Relaxed structures: Ag3In with Cu on 7 of 15 Ag sites

The cell and atoms relaxed within their starting symmetry. The learned potential PET-MAD chose the sites of any additives.

The crystal (Ag8Cu7In5), relaxed in r2SCAN:
{"group": "Cm", "cell": {"a": 15.79, "b": 5.883, "c": 7.081, "beta": 98.85}, "sites": [["Ag", "2a", 0.0937, 0, 0.3891], ["Ag", "2a", 0.2177, 0.5, 0.7605], ["Ag", "2a", 0.3832, 0.5, 0.6211], ["Ag", "2a", 0.4943, 0, 0.028], ["Ag", "4b", 0.0466, 0.2503, 0.7104], ["Ag", "4b", 0.1593, 0.2454, 0.0773], ["Cu", "2a", 0.3139, 0, 0.2079], ["Cu", "4b", 0.2464, 0.2299, 0.4503], ["Cu", "4b", 0.3482, 0.2275, 0.9277], ["Cu", "4b", 0.4484, 0.2337, 0.3314], ["In", "2a", 0.103, 0.5, 0.3949], ["In", "2a", 0.2086, 0, 0.7606], ["In", "2a", 0.3122, 0.5, 0.2052], ["In", "2a", 0.388, 0, 0.6141], ["In", "2a", 0.4879, 0.5, 0.0243]]}
